Relaxed structures from a DFT study of an O vacancy in amorphous In-Ga-Zn oxide (In:Ga:Zn = 4:1:1)

They can include metastable forms and reference structures, such as a clean host or a free molecule. Learned potentials proposed many of the starting structures, and made any amorphous part.

A periodic cell (Ga12In48O101Zn12, charge +2), relaxed in r2SCAN:
173
Lattice="13.239 0 0 0 13.239 0 0 0 13.239" pbc="T T T"
O 6.06 7.596 0.248
O 10.727 10.883 0.278
O 1.5 1.667 0.396
O 9.211 7.245 0.372
O 4.263 9.933 0.365
O 11.216 4.987 0.519
In 0.993 3.807 0.791
O 6.82 11.102 0.812
O 3.868 13.203 0.783
O 8.853 13.137 0.905
Zn 8.977 1.792 0.973
O 11.857 8.289 0.979
In 3.982 7.922 1.061
O 0.474 5.963 1.319
Ga 11.89 6.505 1.256
In 12.92 1.027 1.39
In 4.739 4.431 1.406
In 0.195 9.5 1.595
In 4.845 11.585 1.559
O 8.632 4.992 1.707
In 7.603 6.976 1.692
O 2.924 3.349 1.779
O 6.164 2.858 1.974
O 3.376 6.098 2.013
Ga 7.749 12.153 2.016
In 2.744 1.164 2.067
In 10.838 11.719 2.121
O 12.763 3.008 2.259
O 1.902 8.554 2.269
In 10.664 4.115 2.406
O 11.264 0.416 2.453
O 1.093 13.222 2.528
O 6.141 5.686 2.566
O 9.252 2.521 2.758
O 6.346 12.945 2.812
O 11.139 6.087 2.946
O 12.498 10.773 2.949
O 9.046 11.352 3.013
Ga 5.861 1.443 3.116
O 4.664 8.339 3.146
O 7.818 8.478 3.138
In 7.482 4.036 3.227
In 1.294 6.629 3.177
O 4.018 11.12 3.38
O 4.131 1.114 3.558
Zn 2.781 3.766 3.708
In 4.429 6.286 3.901
In 2.913 9.315 3.993
In 10.628 1.466 4.132
O 1.181 4.795 4.104
O 4.542 4.245 4.205
O 12.993 7.756 4.167
In 0.314 12.387 4.213
Ga 11.278 7.108 4.407
In 8.78 9.897 4.387
In 0.007 3.136 4.461
In 6.292 8.563 4.513
O 6.711 2.184 4.63
O 11.07 3.559 4.558
O 2.051 2.26 4.694
O 10.554 8.829 4.668
O 2.586 7.143 4.847
O 1.291 10.393 4.803
O 12.614 1.12 4.877
O 8.134 5.035 4.97
In 12.569 9.643 5.033
Ga 4.952 11.306 4.956
O 6.654 10.573 5.061
Ga 3.276 0.845 5.183
O 9.527 0.189 5.287
O 5.374 7.085 5.592
O 12.134 11.613 5.601
O 1.815 12.969 5.646
Zn 5.348 3.333 5.664
O 3.903 9.938 5.815
O 4.493 12.783 5.872
In 7.828 1.072 5.987
In 9.837 4.55 6.134
O 10.763 6.529 6.11
O 7.889 8.093 6.185
O 9.138 10.558 6.369
Zn 2.346 11.12 6.365
O 4.075 2.049 6.492
Zn 2.498 3.249 6.523
In 7.075 6.123 6.534
Ga 2.163 6.432 6.542
O 0.542 3.091 6.658
In 10.494 12.169 6.725
In 0.468 0.936 6.787
O 8.787 2.697 6.872
In 9.853 8.53 6.854
O 3.157 4.952 7.046
Zn 4.554 8.374 7.043
O 0.464 5.92 7.119
O 12.076 8.918 7.061
Zn 7.279 10.921 7.116
O 6.038 4.291 7.159
O 6.903 12.929 7.238
Zn 12.257 7.051 7.483
In 4.908 0.555 7.719
O 11.914 0.614 7.731
O 11.243 3.975 7.663
O 2.839 7.722 7.686
Ga 13.052 4.315 7.814
O 8.611 5.316 7.937
O 5.71 9.777 7.947
O 1.412 11.247 7.99
In 10.415 2.121 8.149
O 5.86 6.912 8.177
O 9.548 0.138 8.338
O 1.935 1.115 8.258
O 11.024 10.979 8.51
In 7.441 3.544 8.577
In 4.592 5.2 8.57
In 12.999 10.213 8.563
O 9.125 8.244 8.921
In 7.025 8.46 8.936
O 6.261 1.679 8.971
O 4.062 12.52 9.044
O 7.845 10.966 9.111
O 11.524 6.715 9.278
In 7.723 13.207 9.281
Zn 1.822 2.602 9.526
O 0.403 3.986 9.509
In 1.912 12.605 9.536
In 9.579 6.033 9.633
In 4.851 10.716 9.617
In 11.353 12.899 9.559
O 8.964 2.575 9.65
In 2.504 7.869 9.731
O 0.499 8.555 9.687
O 3.45 3.564 10.003
O 6.061 4.45 10.013
In 9.603 10.147 9.957
O 13.097 11.833 10.167
O 3.693 6.257 10.267
O 3.224 9.664 10.264
Zn 5.214 2.675 10.437
O 11.406 1.643 10.495
Ga 12.308 7.805 10.559
O 1.305 1.221 10.848
O 6.17 8.254 10.804
O 10.586 4.581 10.942
Ga 10.01 2.781 11.127
O 10.354 11.893 11.065
In 12.696 4.694 11.223
O 11.213 9.173 11.153
O 7.631 0.093 11.331
O 8.206 5.922 11.253
Ga 3.304 4.81 11.395
O 5.666 11.2 11.424
In 6.114 6.244 11.456
O 2.549 12.049 11.465
O 4.673 1.36 11.668
Ga 12.923 1.498 11.661
Zn 5.733 13.073 11.686
O 12.829 6.661 11.87
O 8.506 9.908 11.982
In 12.304 11.354 12.086
In 2.619 10.126 12.237
In 2.828 0.659 12.294
O 1.708 4.85 12.275
In 8.76 11.975 12.413
O 12.762 3.094 12.533
In 6.378 9.54 12.518
O 4.768 4.954 12.578
O 2.631 7.978 12.59
O 12.408 0.128 12.803
O 9.252 2.947 12.765
In 9.325 5.161 12.876
Zn 1.28 6.737 12.892
In 10.159 8.917 13.017
O 0.638 10.355 13.024

A periodic cell (Ga12In48O101Zn12, charge +2), relaxed in HSE06:
173
Lattice="13.239 0 0 0 13.239 0 0 0 13.239" pbc="T T T"
O 6.073 7.628 0.278
O 10.766 10.867 0.283
O 1.511 1.647 0.406
O 9.205 7.257 0.361
O 4.26 9.942 0.367
O 11.213 4.99 0.545
In 1.009 3.792 0.793
O 6.794 11.107 0.808
O 3.844 13.172 0.786
O 8.853 13.13 0.871
Zn 9.003 1.788 0.957
O 11.875 8.275 0.959
In 4.005 7.934 1.075
O 0.478 5.954 1.34
Ga 11.905 6.499 1.277
In 12.94 1.017 1.42
In 4.738 4.458 1.403
In 0.192 9.503 1.576
In 4.839 11.577 1.564
O 8.633 5.012 1.717
In 7.609 6.994 1.688
O 2.942 3.344 1.765
O 6.151 2.891 2.003
O 3.402 6.108 2.015
Ga 7.745 12.158 1.987
In 2.758 1.156 2.058
In 10.843 11.7 2.124
O 12.781 2.995 2.258
O 1.86 8.561 2.317
In 10.666 4.126 2.423
O 11.277 0.388 2.458
O 6.146 5.703 2.565
O 1.106 13.237 2.564
O 9.284 2.525 2.736
O 6.359 12.976 2.778
O 12.505 10.765 2.938
O 11.14 6.094 2.956
O 9.039 11.348 2.988
Ga 5.858 1.457 3.125
O 7.818 8.486 3.135
In 7.476 4.067 3.219
In 1.274 6.638 3.2
O 4.648 8.346 3.161
O 4.028 11.109 3.38
O 4.126 1.121 3.558
Zn 2.788 3.765 3.688
In 4.423 6.296 3.905
In 2.9 9.324 4.003
In 10.647 1.467 4.114
O 1.181 4.791 4.086
O 4.528 4.271 4.236
O 12.981 7.746 4.215
In 0.32 12.385 4.228
Ga 11.261 7.117 4.416
In 8.777 9.904 4.373
In 0.018 3.14 4.454
In 6.295 8.559 4.495
O 6.707 2.177 4.642
O 11.074 3.556 4.551
O 2.062 2.277 4.709
O 10.544 8.838 4.656
O 2.583 7.131 4.847
O 1.277 10.4 4.816
O 12.621 1.134 4.872
O 8.128 5.017 4.979
In 12.557 9.647 5.028
Ga 4.942 11.297 4.962
O 6.64 10.556 5.064
Ga 3.271 0.851 5.187
O 9.55 0.223 5.298
O 5.388 7.094 5.58
O 12.115 11.615 5.577
Zn 5.346 3.336 5.675
O 1.801 12.987 5.666
O 3.888 9.946 5.818
O 4.491 12.784 5.859
In 7.841 1.082 5.976
In 9.831 4.548 6.133
O 10.738 6.531 6.106
O 7.896 8.082 6.157
O 9.14 10.566 6.346
Zn 2.324 11.127 6.378
O 4.075 2.037 6.506
Zn 2.507 3.261 6.514
In 7.076 6.129 6.536
Ga 2.159 6.428 6.542
O 0.544 3.106 6.648
In 10.493 12.173 6.72
In 0.451 0.967 6.785
In 9.831 8.537 6.846
O 8.778 2.699 6.875
Zn 4.563 8.38 7.032
O 3.15 4.959 7.075
O 0.461 5.929 7.134
O 12.044 8.93 7.054
Zn 7.283 10.912 7.116
O 6.04 4.303 7.169
O 6.916 12.939 7.217
Zn 12.24 7.059 7.464
O 11.245 3.96 7.638
In 4.93 0.541 7.7
O 11.905 0.626 7.731
O 2.831 7.741 7.653
Ga 13.049 4.317 7.81
O 8.604 5.312 7.945
O 5.706 9.779 7.988
O 1.415 11.211 8.024
In 10.402 2.124 8.133
O 5.859 6.92 8.168
O 9.553 0.147 8.341
O 1.873 1.115 8.282
O 11.027 10.998 8.506
In 7.432 3.542 8.578
In 4.597 5.216 8.576
In 12.979 10.217 8.56
O 9.095 8.259 8.905
O 6.269 1.665 8.963
In 7.004 8.455 8.964
O 4.035 12.521 8.999
O 7.882 10.98 9.095
O 11.495 6.721 9.258
In 7.73 13.183 9.258
O 0.39 3.981 9.504
In 1.886 12.615 9.532
Zn 1.813 2.599 9.558
O 8.986 2.617 9.635
In 9.581 6.012 9.632
In 4.777 10.727 9.61
In 11.349 12.909 9.558
In 2.462 7.868 9.67
O 0.471 8.554 9.658
In 9.611 10.141 9.949
O 3.452 3.547 10.033
O 6.051 4.451 10.01
O 3.607 6.247 10.222
O 13.081 11.846 10.173
O 3.238 9.598 10.299
Zn 5.198 2.644 10.428
O 11.405 1.629 10.527
Ga 12.295 7.788 10.541
O 6.222 8.194 10.839
O 1.304 1.207 10.878
O 10.613 4.589 10.944
Ga 10.023 2.799 11.118
O 11.178 9.128 11.135
O 10.378 11.879 11.065
In 12.714 4.687 11.219
O 7.638 0.066 11.299
O 8.234 5.879 11.264
Ga 3.312 4.822 11.39
O 5.67 11.165 11.382
O 2.566 12.023 11.433
In 6.166 6.206 11.471
O 4.669 1.315 11.664
Ga 12.925 1.5 11.685
Zn 5.751 13.042 11.678
O 12.873 6.647 11.824
O 8.514 9.927 11.994
In 12.322 11.389 12.1
In 2.621 10.109 12.246
In 2.829 0.623 12.294
O 1.737 4.841 12.304
In 8.782 11.981 12.386
O 12.792 3.108 12.532
In 6.383 9.541 12.511
O 4.785 4.979 12.572
O 2.62 7.995 12.679
O 12.419 0.14 12.835
O 9.26 2.958 12.753
In 9.343 5.16 12.896
Zn 1.292 6.718 12.906
In 10.169 8.917 13.008
O 0.643 10.376 13.025

A periodic cell (Ga12In48O101Zn12, charge +2), relaxed in r2SCAN:
173
Lattice="13.239 0 0 0 13.239 0 0 0 13.239" pbc="T T T"
O 5.94 7.638 0.207
O 4.082 9.793 0.271
O 10.666 11.008 0.293
O 10.936 5 0.568
O 9.173 7.301 0.572
O 1.65 1.944 0.686
In 0.721 3.946 0.806
O 3.856 13.194 0.826
O 11.695 8.373 0.94
Zn 8.559 1.904 0.986
In 3.744 7.78 0.975
O 6.651 11.157 0.988
In 5.557 4.172 1.113
O 8.706 13.191 1.058
O 7.739 5.006 1.151
O 0.131 6.078 1.253
Ga 11.503 6.609 1.251
In 13.002 0.863 1.372
In 4.617 11.411 1.399
In 0.093 9.472 1.544
In 7.371 7.058 1.738
O 6.825 2.5 1.755
O 12.601 2.807 2.136
O 3.183 5.972 2.054
O 4.303 2.761 2.153
O 1.781 8.517 2.205
Ga 7.671 12.127 2.183
In 2.789 1.032 2.259
In 10.742 11.597 2.263
In 10.908 4.05 2.443
O 1.142 12.953 2.429
O 11.389 0.244 2.55
O 9.354 2.691 2.765
O 5.995 5.388 2.861
O 10.793 6.109 2.949
Ga 5.751 1.581 2.98
O 4.364 8.209 2.995
O 12.452 10.665 2.982
O 8.937 11.071 2.992
O 1.196 4.431 3.141
In 1.223 6.539 3.065
Zn 3.029 3.781 3.195
In 7.685 4.036 3.263
O 7.385 8.43 3.306
O 4.457 10.904 3.376
O 6.726 13.124 3.427
O 4.346 0.495 3.665
In 4.35 6.245 3.928
In 2.702 9.165 4.04
In 10.755 1.487 4.092
O 2.217 2.06 4.092
O 12.896 7.681 4.064
In 0.289 12.352 4.213
In 0.225 2.98 4.285
Ga 11.168 7.101 4.412
In 5.641 9.092 4.386
O 6.606 2.435 4.498
In 8.548 9.708 4.514
Ga 5.373 12.093 4.478
O 11.292 3.564 4.55
O 10.466 8.818 4.709
O 3.89 4.378 4.814
O 1.274 10.417 4.837
O 12.717 1.093 4.875
O 8.284 5.146 4.918
O 2.404 7.011 4.874
In 12.542 9.601 4.993
O 6.668 10.791 5.095
O 9.58 0.259 5.217
Ga 3.262 0.807 5.184
O 5.426 7.238 5.447
Zn 5.357 3.418 5.622
O 12.095 11.576 5.574
O 1.794 13.001 5.625
In 7.808 1.142 5.702
O 3.87 9.633 5.713
O 4.346 12.561 5.978
In 9.913 4.572 6.13
O 10.779 6.533 6.139
Zn 2.775 3.545 6.296
Zn 2.659 11.159 6.331
O 4.066 2.019 6.393
O 0.851 3.1 6.404
In 7.072 6.249 6.386
O 9.102 10.598 6.399
O 7.961 8.172 6.511
O 8.786 2.716 6.749
Ga 2.146 6.516 6.681
In 10.466 12.168 6.675
In 0.565 0.95 6.838
O 0.409 5.886 6.927
In 9.953 8.663 6.962
O 6.044 4.403 7.079
Zn 4.525 8.352 7.086
O 12.157 8.897 7.052
Zn 7.201 11.072 7.09
O 6.914 13.124 7.098
O 2.996 5.045 7.434
O 11.374 3.862 7.528
Zn 12.243 6.999 7.487
Ga 13.189 4.229 7.606
In 4.899 0.544 7.702
O 11.981 0.66 7.703
O 2.78 7.785 7.847
O 8.633 5.33 7.895
O 5.697 9.856 7.928
O 1.536 11.299 7.926
In 10.403 2.099 8.049
O 5.811 6.971 8.11
O 9.605 0.121 8.289
O 1.982 1.114 8.353
In 7.439 3.58 8.463
In 13.109 10.253 8.502
O 11.069 10.967 8.496
In 4.644 5.263 8.639
In 7.085 8.498 8.729
O 6.206 1.744 8.948
O 9.18 8.354 9.028
O 7.793 11.163 9.106
In 7.761 0.157 9.246
O 4.186 12.556 9.155
O 11.518 6.701 9.285
O 0.41 3.972 9.362
O 8.892 2.454 9.545
In 11.418 12.916 9.5
Zn 1.902 2.663 9.559
In 9.501 6.149 9.599
In 2.018 12.581 9.568
In 4.981 10.705 9.688
O 0.487 8.62 9.75
In 2.534 7.91 9.936
O 6.146 4.482 9.963
In 9.543 10.29 9.966
O 3.484 3.635 10.12
O 13.146 11.857 10.144
O 3.198 9.801 10.242
O 3.873 6.331 10.439
O 11.368 1.685 10.459
Zn 5.252 2.73 10.455
Ga 12.239 7.896 10.549
O 6.196 8.446 10.685
O 10.398 4.558 10.838
In 12.497 4.741 10.918
O 1.342 1.397 10.967
Ga 9.882 2.736 11.07
O 10.362 11.999 11.053
O 8.172 6.167 11.232
O 11.131 9.236 11.188
O 7.652 0.16 11.331
In 6.069 6.417 11.368
Ga 3.364 4.849 11.528
Ga 12.885 1.633 11.61
O 5.572 11.28 11.57
O 2.501 12.2 11.571
Zn 5.755 13.158 11.706
O 4.726 1.477 11.786
O 12.694 6.615 11.768
O 8.435 10.073 12.049
In 12.256 11.407 12.061
In 2.493 10.209 12.172
In 2.834 0.838 12.387
O 12.732 3.28 12.395
O 2.423 7.969 12.395
O 1.828 4.92 12.481
In 6.351 9.597 12.521
In 8.832 12.14 12.497
O 4.95 4.949 12.555
O 12.488 0.211 12.736
O 9.115 2.924 12.695
In 9.119 5.149 12.805
Zn 1.064 6.737 12.85
In 10.014 9.007 13.032
O 0.554 10.387 13.008

A periodic cell (Ga12In48O101Zn12, charge +2), relaxed in HSE06:
173
Lattice="13.239 0 0 0 13.239 0 0 0 13.239" pbc="T T T"
O 5.937 7.682 0.232
O 4.047 9.815 0.285
O 10.69 11.006 0.289
O 10.919 5.014 0.579
O 9.159 7.342 0.552
O 1.651 1.924 0.702
In 0.744 3.925 0.81
O 3.806 13.157 0.834
O 11.718 8.355 0.915
O 6.644 11.172 0.944
Zn 8.557 1.925 0.985
In 3.735 7.816 0.997
O 8.69 13.203 1.003
In 5.552 4.194 1.14
O 7.737 5.058 1.181
O 0.139 6.052 1.26
Ga 11.533 6.601 1.26
In 13.005 0.868 1.402
In 4.627 11.405 1.402
In 0.091 9.479 1.533
In 7.386 7.11 1.719
O 6.827 2.536 1.769
O 4.306 2.762 2.149
O 12.609 2.817 2.132
O 3.186 6.012 2.072
Ga 7.67 12.139 2.132
O 1.745 8.52 2.241
In 10.756 11.608 2.249
In 2.79 1.023 2.265
In 10.92 4.052 2.445
O 11.356 0.264 2.53
O 1.127 12.969 2.467
O 9.356 2.723 2.762
O 5.979 5.365 2.883
O 10.818 6.105 2.95
Ga 5.757 1.595 2.982
O 4.328 8.227 3.024
O 12.444 10.66 2.967
O 8.942 11.1 2.957
O 1.21 4.425 3.148
In 1.225 6.528 3.064
Zn 3.041 3.762 3.226
In 7.686 4.056 3.265
O 7.377 8.455 3.302
O 4.509 10.914 3.368
O 6.714 13.123 3.372
O 4.348 0.514 3.663
In 4.351 6.252 3.93
In 10.764 1.492 4.088
O 2.218 2.051 4.098
O 12.897 7.675 4.092
In 2.659 9.114 4.09
In 0.303 12.344 4.239
In 0.229 2.979 4.278
Ga 11.168 7.1 4.413
In 5.627 9.113 4.373
O 6.616 2.424 4.511
O 11.3 3.551 4.54
In 8.552 9.743 4.474
Ga 5.397 12.107 4.462
O 10.443 8.809 4.691
O 3.897 4.388 4.828
O 1.25 10.406 4.848
O 12.725 1.095 4.862
O 8.274 5.139 4.935
O 2.392 6.994 4.889
In 12.512 9.605 4.983
O 6.678 10.787 5.093
O 9.591 0.296 5.236
Ga 3.267 0.801 5.186
O 5.434 7.253 5.431
O 12.065 11.581 5.54
Zn 5.361 3.416 5.632
In 7.828 1.171 5.724
O 3.856 9.637 5.712
O 1.793 13.009 5.651
O 4.367 12.572 5.957
In 9.898 4.583 6.145
O 10.766 6.533 6.132
Zn 2.778 3.541 6.304
Zn 2.642 11.158 6.339
O 4.063 2.009 6.404
O 0.844 3.113 6.394
In 7.058 6.251 6.39
O 9.12 10.59 6.365
O 7.942 8.157 6.554
Ga 2.145 6.502 6.698
In 10.462 12.168 6.672
In 0.549 0.978 6.83
O 8.786 2.732 6.761
In 9.924 8.652 6.942
O 0.409 5.893 6.964
O 12.118 8.911 7.043
O 6.054 4.404 7.088
Zn 4.531 8.352 7.078
Zn 7.221 11.056 7.085
O 6.931 13.129 7.079
O 3.002 5.036 7.448
O 11.37 3.855 7.507
Zn 12.23 7.013 7.478
Ga 13.179 4.229 7.606
In 4.932 0.532 7.678
O 11.977 0.681 7.707
O 8.631 5.328 7.918
O 2.79 7.77 7.85
O 1.527 11.272 7.947
In 10.397 2.106 8.041
O 5.706 9.849 7.96
O 5.801 6.965 8.105
O 9.615 0.135 8.28
O 1.909 1.12 8.374
In 7.437 3.588 8.479
In 13.094 10.251 8.505
O 11.082 10.993 8.489
In 4.645 5.269 8.644
In 7.079 8.477 8.739
O 6.221 1.723 8.938
O 9.172 8.361 9.025
O 7.848 11.173 9.073
O 4.149 12.555 9.093
In 7.776 0.136 9.226
O 11.497 6.714 9.277
O 0.387 3.964 9.36
O 8.906 2.474 9.536
In 11.417 12.93 9.495
Zn 1.879 2.662 9.594
In 9.504 6.149 9.607
In 1.986 12.596 9.554
O 0.482 8.612 9.724
In 4.911 10.72 9.658
In 2.524 7.894 9.924
O 6.126 4.471 9.958
In 9.565 10.283 9.951
O 13.132 11.873 10.148
O 3.479 3.615 10.151
O 3.203 9.756 10.267
Zn 5.233 2.69 10.441
O 3.847 6.318 10.44
O 11.362 1.673 10.497
Ga 12.246 7.881 10.537
O 6.245 8.378 10.7
O 10.416 4.56 10.829
In 12.492 4.726 10.916
O 1.335 1.392 11.004
O 10.383 11.988 11.046
Ga 9.881 2.754 11.066
O 8.181 6.116 11.237
O 11.126 9.207 11.174
O 7.66 0.132 11.296
In 6.089 6.384 11.373
Ga 3.387 4.839 11.543
O 5.582 11.241 11.513
O 2.508 12.18 11.531
Ga 12.88 1.633 11.638
O 12.757 6.594 11.719
Zn 5.773 13.123 11.69
O 4.713 1.422 11.771
O 8.454 10.084 12.044
In 12.271 11.44 12.069
In 2.486 10.203 12.175
In 2.83 0.801 12.389
O 12.757 3.292 12.398
O 2.421 7.976 12.438
O 1.885 4.898 12.54
In 6.374 9.588 12.484
In 8.848 12.14 12.466
O 4.981 4.95 12.565
O 9.102 2.949 12.684
O 12.498 0.219 12.771
In 9.11 5.154 12.832
Zn 1.09 6.702 12.853
In 10.037 9.017 13.018
O 0.553 10.403 13.009

A periodic cell (Ga12In48O101Zn12, charge +2), relaxed in r2SCAN:
173
Lattice="13.239 0 0 0 13.239 0 0 0 13.239" pbc="T T T"
O 6.094 7.636 0.226
O 10.777 10.892 0.297
O 1.488 1.68 0.434
O 9.195 7.302 0.419
O 4.294 9.979 0.366
O 11.228 5.038 0.505
In 1.024 3.814 0.777
O 6.856 11.167 0.771
O 3.888 0.058 0.875
Zn 8.896 1.834 0.939
O 8.912 13.169 0.932
In 4.011 7.944 1.042
O 11.892 8.307 0.972
O 0.508 5.971 1.313
Ga 11.934 6.527 1.269
In 12.925 0.993 1.393
In 4.764 4.41 1.381
In 0.235 9.516 1.591
In 4.872 11.645 1.56
O 2.967 3.366 1.747
O 8.674 5.022 1.737
In 7.598 7.021 1.744
O 6.218 2.832 1.96
O 3.396 6.105 1.979
Ga 7.805 12.151 2.025
In 2.692 1.202 2.2
O 12.729 2.989 2.213
In 10.88 11.632 2.173
O 1.926 8.568 2.282
In 10.684 4.148 2.395
O 1.088 13.08 2.448
O 6.166 5.653 2.518
O 11.427 0.268 2.638
O 9.287 2.516 2.722
O 6.424 12.945 2.839
O 11.2 6.115 2.961
O 12.548 10.707 3.021
O 9.064 11.245 2.973
Ga 5.893 1.437 3.117
O 4.678 8.32 3.077
In 7.51 4.038 3.225
In 1.345 6.633 3.175
O 7.743 8.434 3.282
O 4.077 11.122 3.38
O 4.224 0.929 3.606
Zn 2.792 3.795 3.73
In 4.491 6.277 3.847
In 2.953 9.316 3.996
In 10.61 1.5 4.121
O 1.185 4.792 4.074
O 1.993 2.088 4.181
O 4.563 4.222 4.164
O 13.063 7.774 4.204
In 0.19 12.514 4.182
In 0.039 3.123 4.4
Ga 11.342 7.138 4.428
In 8.78 9.856 4.425
O 11.086 3.593 4.523
O 6.733 2.213 4.629
In 6.136 8.702 4.582
O 10.602 8.848 4.703
O 2.654 7.079 4.852
O 1.435 10.406 4.942
O 12.551 1.19 4.96
O 8.197 5.049 4.953
Ga 5.003 11.332 4.951
Ga 3.195 0.868 5.122
In 12.678 9.666 5.066
O 6.755 10.71 5.057
O 9.535 0.194 5.277
O 5.476 6.997 5.53
O 4.288 9.665 5.621
O 12.184 11.63 5.641
O 1.678 13.118 5.622
Zn 5.351 3.37 5.654
In 7.854 1.103 5.984
O 4.15 12.542 6.018
In 9.896 4.572 6.116
O 10.821 6.552 6.132
O 4.079 1.995 6.387
O 7.902 8.159 6.388
O 9.185 10.573 6.383
Zn 2.38 11.385 6.358
In 7.143 6.136 6.503
Ga 2.23 6.364 6.537
O 0.699 3.108 6.566
In 10.512 12.185 6.726
In 0.433 1 6.851
O 8.815 2.725 6.866
In 9.927 8.564 6.89
Zn 2.603 3.07 7.093
O 6.067 4.302 7.146
O 3.189 4.878 7.138
O 0.507 5.921 7.087
Zn 4.621 8.296 7.073
O 12.15 8.951 7.09
Zn 7.31 10.95 7.101
O 6.843 12.96 7.17
Zn 12.333 7.079 7.505
O 11.326 3.931 7.586
In 4.887 0.532 7.697
Ga 13.121 4.302 7.734
O 2.898 7.656 7.7
O 11.924 0.643 7.793
O 8.662 5.331 7.938
O 5.725 9.817 7.954
O 1.449 11.402 8.007
O 5.884 6.94 8.147
O 2.03 1.323 8.244
In 10.418 2.147 8.161
O 9.538 0.165 8.313
O 11.06 11.017 8.527
In 7.464 3.567 8.561
In 4.655 5.253 8.592
In 13.059 10.289 8.563
O 6.25 1.689 8.94
In 7.094 8.487 8.851
O 9.199 8.278 8.974
O 7.883 11.027 9.087
O 4.081 12.573 9.111
In 7.715 -0.001 9.265
O 11.579 6.73 9.29
O 0.403 4.009 9.467
In 9.606 6.089 9.639
In 4.874 10.727 9.617
In 1.954 12.678 9.606
In 11.341 12.922 9.59
O 8.963 2.587 9.65
Zn 1.824 2.688 9.693
In 2.542 7.896 9.739
O 0.541 8.606 9.668
O 3.491 3.608 10.031
O 6.109 4.47 10.008
In 9.622 10.185 9.976
O 13.12 11.884 10.188
O 3.77 6.312 10.299
O 3.215 9.719 10.256
Zn 5.25 2.699 10.441
O 11.397 1.676 10.506
Ga 12.352 7.857 10.553
O 6.233 8.31 10.75
O 1.315 1.224 10.867
O 10.591 4.611 10.924
Ga 10.002 2.824 11.13
O 10.358 11.921 11.093
In 12.694 4.75 11.175
O 11.256 9.214 11.168
O 7.641 0.135 11.323
O 8.24 5.979 11.264
Ga 3.37 4.864 11.421
O 5.694 11.232 11.41
In 6.154 6.318 11.462
O 2.584 12.104 11.527
O 4.682 1.393 11.675
Ga 12.916 1.529 11.669
Zn 5.736 13.104 11.66
O 12.889 6.698 11.845
O 8.54 9.945 11.985
In 12.322 11.371 12.096
In 2.647 10.162 12.248
O 1.761 4.872 12.268
In 2.86 0.701 12.389
In 8.749 12.017 12.43
O 12.809 3.155 12.482
In 6.41 9.575 12.498
O 4.844 4.983 12.574
O 2.656 8.01 12.58
O 12.38 0.163 12.798
O 9.226 3.004 12.758
In 9.327 5.219 12.899
Zn 1.322 6.746 12.895
In 10.185 8.938 13.023
O 0.664 10.381 13.026
